Relaxed structures: Pm-3m CsPbCl3(100) on Cmc21 BaMgF4(010)

3 cells of CsPbCl3(100) on 4 of BaMgF4(010), with [010] along [001]; the film is strained by +2.5% and −2.6% in the plane and +0.3% along its normal. The learned potential PET-MAD placed the film on the substrate, for up to three pairs of terminations. DFT then relaxed up to 6 Å on each side of the interface, with the rest of the substrate held and the rest of the film rigid, and the same atoms of each slab alone.

The interface (24 Ba, 36 Cl, 12 Cs, 96 F, 24 Mg and 12 Pb atoms), relaxed in r2SCAN+rVV10:
204
Lattice="0 5.7646 0 -16.434 0 0 0 0 56" pbc="T T F"
F -14.38 4.315 7.108
F -10.271 4.315 7.108
F -6.163 4.315 7.108
F -2.054 4.315 7.108
F -14.38 1.431 7.484
F -10.271 1.431 7.484
F -6.163 1.431 7.484
F -2.054 1.431 7.484
Ba -12.328 2.891 7.972
Ba -8.22 2.891 7.972
Ba -4.111 2.891 7.972
Ba -0.003 2.891 7.972
Mg -14.379 5.606 8.549
Mg -10.27 5.606 8.549
Mg -6.162 5.606 8.549
Mg -2.054 5.606 8.549
F -12.326 5.572 8.72
F -8.217 5.572 8.72
F -4.109 5.572 8.72
F 0 5.572 8.72
F -14.38 3.886 9.63
F -10.272 3.886 9.63
F -6.163 3.886 9.63
F -2.055 3.886 9.63
F -14.38 0.961 10.182
F -10.271 0.961 10.182
F -6.163 0.961 10.182
F -2.054 0.961 10.182
F -12.325 2.664 11.011
F -8.216 2.664 11.011
F -4.108 2.664 11.011
F 0.001 2.664 11.011
Mg -14.378 2.69 11.153
Mg -10.27 2.69 11.153
Mg -6.161 2.69 11.153
Mg -2.053 2.69 11.153
Ba -12.325 5.752 11.981
Ba -8.217 5.752 11.981
Ba -4.109 5.752 11.981
Ba 0 5.752 11.981
F -14.38 4.199 12.34
F -10.271 4.199 12.34
F -6.163 4.199 12.34
F -2.054 4.199 12.34
F -14.38 1.515 12.708
F -10.271 1.515 12.708
F -6.163 1.515 12.708
F -2.054 1.515 12.708
F -12.325 4.397 14.23
F -8.217 4.397 14.23
F -4.109 4.397 14.23
F 0 4.397 14.23
F -12.325 1.317 14.598
F -8.217 1.317 14.598
F -4.109 1.317 14.598
F 0 1.317 14.598
Ba -14.38 2.869 14.957
Ba -10.271 2.869 14.957
Ba -6.163 2.869 14.957
Ba -2.054 2.869 14.957
Mg -12.325 5.569 15.783
Mg -8.217 5.569 15.783
Mg -4.109 5.569 15.783
Mg 0 5.569 15.783
F -14.38 5.54 15.907
F -10.271 5.54 15.907
F -6.163 5.54 15.907
F -2.054 5.54 15.907
F -12.325 3.819 16.712
F -8.217 3.819 16.712
F -4.109 3.819 16.712
F 0 3.819 16.712
F -12.325 0.937 17.348
F -8.217 0.937 17.348
F -4.109 0.937 17.348
F 0 0.937 17.348
F -14.38 2.657 18.153
F -10.271 2.657 18.153
F -6.163 2.657 18.153
F -2.054 2.657 18.153
Mg -12.325 2.687 18.277
Mg -8.217 2.687 18.277
Mg -4.109 2.687 18.277
Mg 0 2.687 18.277
Ba -14.38 5.752 19.103
Ba -10.271 5.752 19.103
Ba -6.163 5.752 19.103
Ba -2.054 5.752 19.103
F -12.325 4.199 19.462
F -8.217 4.199 19.462
F -4.109 4.199 19.462
F 0 4.199 19.462
F -12.325 1.515 19.83
F -8.217 1.515 19.83
F -4.109 1.515 19.83
F 0 1.515 19.83
F -14.38 4.397 21.352
F -10.271 4.397 21.352
F -6.163 4.397 21.352
F -2.054 4.397 21.352
F -14.38 1.317 21.72
F -10.271 1.317 21.72
F -6.163 1.317 21.72
F -2.054 1.317 21.72
Ba -12.339 2.858 22.097
Ba -8.217 2.868 22.095
Ba -4.096 2.858 22.097
Ba -0.001 2.863 22.103
Mg -14.381 5.57 22.923
Mg -10.322 5.578 22.885
Mg -6.111 5.577 22.886
Mg -2.054 5.57 22.924
F -12.342 5.533 22.989
F -4.093 5.533 22.987
F -8.217 5.569 23.048
F -0.001 5.541 23.052
F -14.369 3.815 23.881
F -2.066 3.815 23.881
F -10.287 3.887 23.901
F -6.148 3.885 23.901
F -10.342 1.011 24.406
F -6.093 1.011 24.408
F -14.35 0.98 24.471
F -2.086 0.98 24.471
F -8.219 2.68 25.166
F -12.293 2.689 25.419
F -4.143 2.687 25.423
F -0.001 2.673 25.374
Mg -14.365 2.697 25.509
Mg -10.262 2.703 25.48
Mg -6.175 2.703 25.484
Mg -2.071 2.698 25.509
Ba -8.217 5.698 25.825
Ba -0.001 5.744 26.211
Ba -12.266 5.743 26.263
Ba -4.171 5.749 26.271
F -10.149 4.234 26.625
F -6.285 4.238 26.623
F -14.34 4.26 26.622
F -2.095 4.26 26.624
F -10.062 1.437 26.928
F -6.382 1.439 26.931
F -14.338 1.464 27.005
F -2.092 1.465 27.006
Cs -8.268 2.776 29.072
Cl -16.426 5.471 29.25
Cl -11.892 5.573 29.294
Cl -4.516 5.6 29.301
Cs -13.927 2.734 29.665
Cs -2.494 2.763 29.653
Cl -8.215 5.662 30.912
Pb -10.933 5.634 31.925
Pb -5.499 5.638 31.923
Cl -10.852 2.754 32.002
Cl -5.583 2.757 32.02
Pb -0.003 5.634 32.093
Cl 0.001 2.763 32.222
Cl -2.776 5.648 32.478
Cl -13.66 5.675 32.465
Cs -13.694 2.755 34.851
Cs -8.216 2.755 34.851
Cs -2.738 2.755 34.851
Cl -10.955 5.637 34.851
Cl -5.477 5.637 34.851
Cl 0.001 5.637 34.851
Cl -10.955 2.755 37.672
Cl -5.477 2.755 37.672
Cl 0.001 2.755 37.672
Cl -13.694 5.637 37.672
Pb -10.955 5.637 37.672
Cl -8.216 5.637 37.672
Pb -5.477 5.637 37.672
Cl -2.738 5.637 37.672
Pb 0.001 5.637 37.672
Cs -13.694 2.755 40.493
Cs -8.216 2.755 40.493
Cs -2.738 2.755 40.493
Cl -10.955 5.637 40.493
Cl -5.477 5.637 40.493
Cl 0.001 5.637 40.493
Cl -10.955 2.755 43.314
Cl -5.477 2.755 43.314
Cl 0.001 2.755 43.314
Cl -13.694 5.637 43.314
Pb -10.955 5.637 43.314
Cl -8.216 5.637 43.314
Pb -5.477 5.637 43.314
Cl -2.738 5.637 43.314
Pb 0.001 5.637 43.314
Cs -13.696 2.746 46.137
Cs -8.218 2.746 46.137
Cs -2.74 2.746 46.137
Cl -10.96 5.623 46.19
Cl -5.482 5.623 46.19
Cl -0.004 5.623 46.19
Cl -13.696 5.622 48.397
Cl -8.218 5.622 48.397
Cl -2.74 5.622 48.397
Cl -10.963 2.74 48.534
Cl -5.485 2.74 48.534
Cl -0.007 2.74 48.534
Pb -10.961 5.632 48.87
Pb -5.483 5.632 48.87
Pb -0.005 5.632 48.87

The strained slab of Pm-3m CsPbCl3(100) alone (36 Cl, 12 Cs and 12 Pb atoms), relaxed in r2SCAN+rVV10:
60
Lattice="0 5.7646 0 -16.434 0 0 0 0 33.6" pbc="T T F"
Cl -0.038 5.56 6.981
Cl -11.483 5.653 6.97
Cl -4.983 5.658 6.969
Cs -8.218 2.771 7.234
Cs -13.747 2.79 7.547
Cs -2.7 2.801 7.538
Cl -8.226 5.652 8.981
Cl -10.846 2.773 9.748
Cl -5.61 2.776 9.749
Pb -10.957 5.655 9.677
Pb -5.496 5.657 9.677
Pb -0.013 5.639 9.754
Cl -0.01 2.762 9.889
Cl -13.682 5.633 10.069
Cl -2.771 5.62 10.077
Cs -13.696 2.763 12.633
Cs -8.218 2.763 12.633
Cs -2.74 2.763 12.633
Cl -10.957 5.645 12.633
Cl -5.479 5.645 12.633
Cl -0.001 5.645 12.633
Cl -10.957 2.763 15.454
Cl -5.479 2.763 15.454
Cl -0.001 2.763 15.454
Cl -13.696 5.645 15.454
Pb -10.957 5.645 15.454
Cl -8.218 5.645 15.454
Pb -5.479 5.645 15.454
Cl -2.74 5.645 15.454
Pb -0.001 5.645 15.454
Cs -13.696 2.763 18.275
Cs -8.218 2.763 18.275
Cs -2.74 2.763 18.275
Cl -10.957 5.645 18.275
Cl -5.479 5.645 18.275
Cl -0.001 5.645 18.275
Cl -10.957 2.763 21.096
Cl -5.479 2.763 21.096
Cl -0.001 2.763 21.096
Cl -13.696 5.645 21.096
Pb -10.957 5.645 21.096
Cl -8.218 5.645 21.096
Pb -5.479 5.645 21.096
Cl -2.74 5.645 21.096
Pb -0.001 5.645 21.096
Cs -13.698 2.755 23.919
Cs -8.22 2.755 23.919
Cs -2.742 2.755 23.919
Cl -10.961 5.631 23.972
Cl -5.483 5.631 23.972
Cl -0.005 5.631 23.972
Cl -13.697 5.63 26.178
Cl -8.22 5.63 26.178
Cl -2.742 5.63 26.178
Cl -10.964 2.749 26.316
Cl -5.486 2.749 26.316
Cl -0.008 2.749 26.316
Pb -10.963 5.641 26.652
Pb -5.485 5.641 26.652
Pb -0.007 5.641 26.652

The interface (24 Ba, 36 Cl, 12 Cs, 96 F, 24 Mg and 12 Pb atoms), relaxed in r2SCAN+rVV10:
204
Lattice="0 5.7646 0 -16.434 0 0 0 0 56" pbc="T T F"
F -14.38 4.315 7.158
F -10.271 4.315 7.158
F -6.163 4.315 7.158
F -2.054 4.315 7.158
F -14.38 1.431 7.534
F -10.271 1.431 7.534
F -6.163 1.431 7.534
F -2.054 1.431 7.534
Ba -12.328 2.891 8.022
Ba -8.22 2.891 8.022
Ba -4.111 2.891 8.022
Ba -0.003 2.891 8.022
Mg -14.379 5.606 8.599
Mg -10.27 5.606 8.599
Mg -6.162 5.606 8.599
Mg -2.054 5.606 8.599
F -12.326 5.572 8.77
F -8.217 5.572 8.77
F -4.109 5.572 8.77
F 0 5.572 8.77
F -14.38 3.886 9.68
F -10.272 3.886 9.68
F -6.163 3.886 9.68
F -2.055 3.886 9.68
F -14.38 0.961 10.232
F -10.271 0.961 10.232
F -6.163 0.961 10.232
F -2.054 0.961 10.232
F -12.325 2.664 11.06
F -8.216 2.664 11.06
F -4.108 2.664 11.06
F 0.001 2.664 11.06
Mg -14.378 2.69 11.203
Mg -10.27 2.69 11.203
Mg -6.161 2.69 11.203
Mg -2.053 2.69 11.203
Ba -12.325 5.752 12.031
Ba -8.217 5.752 12.031
Ba -4.109 5.752 12.031
Ba 0 5.752 12.031
F -14.38 4.199 12.389
F -10.271 4.199 12.389
F -6.163 4.199 12.389
F -2.054 4.199 12.389
F -14.38 1.515 12.758
F -10.271 1.515 12.758
F -6.163 1.515 12.758
F -2.054 1.515 12.758
F -12.325 4.397 14.28
F -8.217 4.397 14.28
F -4.109 4.397 14.28
F 0 4.397 14.28
F -12.325 1.317 14.648
F -8.217 1.317 14.648
F -4.109 1.317 14.648
F 0 1.317 14.648
Ba -14.38 2.869 15.006
Ba -10.271 2.869 15.006
Ba -6.163 2.869 15.006
Ba -2.054 2.869 15.006
Mg -12.325 5.569 15.833
Mg -8.217 5.569 15.833
Mg -4.109 5.569 15.833
Mg 0 5.569 15.833
F -14.38 5.54 15.957
F -10.271 5.54 15.957
F -6.163 5.54 15.957
F -2.054 5.54 15.957
F -12.325 3.819 16.762
F -8.217 3.819 16.762
F -4.109 3.819 16.762
F 0 3.819 16.762
F -12.325 0.937 17.397
F -8.217 0.937 17.397
F -4.109 0.937 17.397
F 0 0.937 17.397
F -14.38 2.657 18.203
F -10.271 2.657 18.203
F -6.163 2.657 18.203
F -2.054 2.657 18.203
Mg -12.325 2.687 18.327
Mg -8.217 2.687 18.327
Mg -4.109 2.687 18.327
Mg 0 2.687 18.327
Ba -14.38 5.752 19.153
Ba -10.271 5.752 19.153
Ba -6.163 5.752 19.153
Ba -2.054 5.752 19.153
F -12.325 4.199 19.512
F -8.217 4.199 19.512
F -4.109 4.199 19.512
F 0 4.199 19.512
F -12.325 1.515 19.88
F -8.217 1.515 19.88
F -4.109 1.515 19.88
F 0 1.515 19.88
F -14.38 4.397 21.402
F -10.271 4.397 21.402
F -6.163 4.397 21.402
F -2.054 4.397 21.402
F -14.38 1.317 21.77
F -10.271 1.317 21.77
F -6.163 1.317 21.77
F -2.054 1.317 21.77
Ba -12.32 2.868 22.126
Ba -8.202 2.871 22.134
Ba -4.113 2.867 22.109
Ba -0.014 2.871 22.145
Mg -14.35 5.579 22.941
Mg -10.263 5.566 22.966
Mg -6.127 5.573 22.989
F -4.123 5.558 22.965
Mg -2.127 5.573 22.965
F -8.212 5.511 23.127
F -0.001 5.538 23.118
F -12.308 5.558 23.077
F -10.289 3.784 23.879
F -6.11 3.793 23.913
F -2.114 3.798 23.877
F -14.333 3.88 23.945
F -10.252 0.947 24.544
F -14.345 1.013 24.471
F -2.085 0.961 24.522
F -6.195 0.947 24.564
F -16.428 2.75 25.25
F -8.202 2.756 25.407
F -12.34 2.64 25.456
Mg -14.396 2.72 25.529
Mg -10.254 2.699 25.5
Mg -6.109 2.692 25.512
Mg -2.073 2.704 25.49
F -4.086 2.51 25.582
Ba -16.411 5.681 25.956
Ba -8.217 5.688 26.239
Ba -12.399 0.049 26.257
F -10.396 4.293 26.552
F -2.037 4.301 26.564
F -14.396 4.258 26.668
F -6.021 4.26 26.695
Ba -3.961 0.157 26.999
F -14.573 1.482 27.006
F -1.719 1.54 27.017
F -10.243 1.526 27.055
F -6.277 1.538 27.089
Pb -0.22 2.656 29.003
Cl -8.653 4.033 29.042
Pb -11.338 2.94 29.106
Pb -6.021 3.01 29.169
Cl -3.209 2.922 29.301
Cl -0.31 5.639 29.343
Cl -11.844 5.723 29.395
Cl -5.546 0.005 29.725
Cl -14.045 2.85 30.055
Cl -0.644 2.699 31.772
Cl -10.793 2.752 31.764
Cl -6.293 2.803 31.895
Cs -2.933 5.625 31.952
Cs -14.205 5.728 31.975
Cs -8.552 5.668 32.128
Cl -14.071 2.786 34.642
Pb -11.332 2.786 34.642
Cl -8.593 2.786 34.642
Pb -5.854 2.786 34.642
Cl -3.115 2.786 34.642
Pb -0.376 2.786 34.642
Cl -11.332 5.668 34.642
Cl -5.854 5.668 34.642
Cl -0.376 5.668 34.642
Cl -11.332 2.786 37.463
Cl -5.854 2.786 37.463
Cl -0.376 2.786 37.463
Cs -14.071 5.668 37.463
Cs -8.593 5.668 37.463
Cs -3.115 5.668 37.463
Cl -14.071 2.786 40.284
Pb -11.332 2.786 40.284
Cl -8.593 2.786 40.284
Pb -5.854 2.786 40.284
Cl -3.115 2.786 40.284
Pb -0.376 2.786 40.284
Cl -11.332 5.668 40.284
Cl -5.854 5.668 40.284
Cl -0.376 5.668 40.284
Cl -11.332 2.786 43.105
Cl -5.854 2.786 43.105
Cl -0.376 2.786 43.105
Cs -14.071 5.668 43.105
Cs -8.593 5.668 43.105
Cs -3.115 5.668 43.105
Cl -14.08 2.764 45.921
Cl -8.602 2.764 45.921
Cl -3.124 2.764 45.921
Cl -11.343 5.674 45.909
Cl -5.865 5.674 45.909
Cl -0.387 5.674 45.909
Pb -11.342 2.792 46.038
Pb -5.864 2.792 46.038
Pb -0.386 2.792 46.038
Cs -14.077 5.666 48.274
Cs -8.599 5.666 48.274
Cs -3.121 5.666 48.274
Cl -11.37 2.774 48.808
Cl -5.892 2.774 48.808
Cl -0.414 2.774 48.808

The strained slab of Pm-3m CsPbCl3(100) alone (36 Cl, 12 Cs and 12 Pb atoms), relaxed in r2SCAN+rVV10:
60
Lattice="0 5.7646 0 -16.434 0 0 0 0 33.6" pbc="T T F"
Pb -5.853 2.845 6.965
Pb -11.336 2.853 6.986
Pb -0.356 2.855 6.979
Cl -11.341 5.644 7.313
Cl -5.856 5.64 7.293
Cl -0.347 5.67 7.304
Cl -8.59 2.816 7.423
Cl -3.104 2.82 7.362
Cl -14.062 2.822 7.531
Cl -5.821 2.754 9.632
Cl -0.435 2.793 9.645
Cl -11.281 2.76 9.651
Cs -14.06 5.707 9.714
Cs -8.584 5.694 9.671
Cs -3.103 5.699 9.653
Cl -14.06 2.809 12.502
Pb -11.321 2.809 12.502
Cl -8.582 2.809 12.502
Pb -5.843 2.809 12.502
Cl -3.104 2.809 12.502
Pb -0.365 2.809 12.502
Cl -11.321 5.691 12.502
Cl -5.843 5.691 12.502
Cl -0.365 5.691 12.502
Cl -11.321 2.809 15.323
Cl -5.843 2.809 15.323
Cl -0.365 2.809 15.323
Cs -14.06 5.691 15.323
Cs -8.582 5.691 15.323
Cs -3.104 5.691 15.323
Cl -14.06 2.809 18.144
Pb -11.321 2.809 18.144
Cl -8.582 2.809 18.144
Pb -5.843 2.809 18.144
Cl -3.104 2.809 18.144
Pb -0.365 2.809 18.144
Cl -11.321 5.691 18.144
Cl -5.843 5.691 18.144
Cl -0.365 5.691 18.144
Cl -11.321 2.809 20.965
Cl -5.843 2.809 20.965
Cl -0.365 2.809 20.965
Cs -14.06 5.691 20.965
Cs -8.582 5.691 20.965
Cs -3.104 5.691 20.965
Cl -14.069 2.787 23.781
Cl -8.591 2.787 23.781
Cl -3.113 2.787 23.781
Cl -11.332 5.697 23.77
Cl -5.854 5.697 23.77
Cl -0.376 5.697 23.77
Pb -11.331 2.815 23.899
Pb -5.853 2.815 23.899
Pb -0.375 2.815 23.899
Cs -14.066 5.689 26.134
Cs -8.588 5.689 26.134
Cs -3.11 5.689 26.134
Cl -11.359 2.797 26.669
Cl -5.881 2.797 26.669
Cl -0.403 2.797 26.669
